Relaxed surfaces of Sr2Li3Bi (R-3m)

Miller indices refer to the conventional cell with roughly a = 6.3 Å, c = 14.8 Å. A slab's termination, or an adsorbate's site, needn't be the most stable one. Unless it was free, the lattice is the bulk crystal's, which may come from another functional.

A (0001) slab (2 Bi, 6 Li and 4 Sr atoms, net moment 2.2 μB), relaxed in r2SCAN+rVV10 with the first 3 atoms held:
12
Lattice="6.131 0 0 -3.0655 5.3096 0 0 0 25.6688" pbc="T T F"
Sr 0 0 12.498
Bi 0 3.54 13.171
Sr 3.066 1.77 13.844
Sr 0 0 8.119
Bi 3.066 1.77 8.254
Li 3.066 0.045 10.507
Li 1.571 2.633 10.507
Li 4.56 2.633 10.507
Li 0 1.783 15.83
Li -1.522 4.418 15.83
Li 1.522 4.418 15.83
Sr 3.066 1.77 17.9

A (01-15) slab (8 Bi, 24 Li and 16 Sr atoms), relaxed in r2SCAN+rVV10:
48
Lattice="6.131 0 0 0 20.8081 0 0 0 26.5685" pbc="T T F"
Li 3.066 16.292 7.928
Sr 0 11.667 8.585
Sr 3.066 1.14 8.685
Bi 0 3.111 9.232
Sr 3.066 5 9.226
Li 1.523 8.39 9.214
Li 4.608 8.39 9.214
Bi 3.066 13.637 9.169
Li 1.484 18.66 9.296
Li 4.647 18.66 9.296
Sr 0 15.361 9.578
Li 3.066 10.749 10.414
Li 0 0.296 10.477
Sr 0 5.841 11.461
Sr 3.066 16.196 11.649
Li 1.511 2.513 11.802
Li 4.62 2.513 11.802
Bi 3.066 7.632 11.757
Li 1.547 12.897 11.878
Li 4.584 12.897 11.878
Bi 0 18.062 11.984
Sr 0 9.613 12.186
Sr 3.066 19.965 12.205
Li 3.066 4.776 13.179
Li 0 15.062 13.39
Sr 3.066 10.224 14.383
Sr 0 20.681 14.364
Bi 3.066 1.776 14.584
Li 1.519 6.941 14.691
Li 4.612 6.941 14.691
Bi 0 12.206 14.812
Li 1.555 17.324 14.767
Li 4.576 17.324 14.767
Sr 0 3.642 14.919
Sr 3.066 13.996 15.107
Li 3.066 19.542 16.092
Li 0 9.089 16.155
Sr 3.066 4.477 16.991
Li 1.582 1.178 17.272
Li 4.549 1.178 17.272
Sr 0 14.838 17.343
Bi 3.066 16.727 17.336
Bi 0 6.201 17.399
Li 1.542 11.448 17.354
Li 4.589 11.448 17.354
Sr 0 18.698 17.883
Sr 3.066 8.171 17.983
Li 0 3.546 18.641
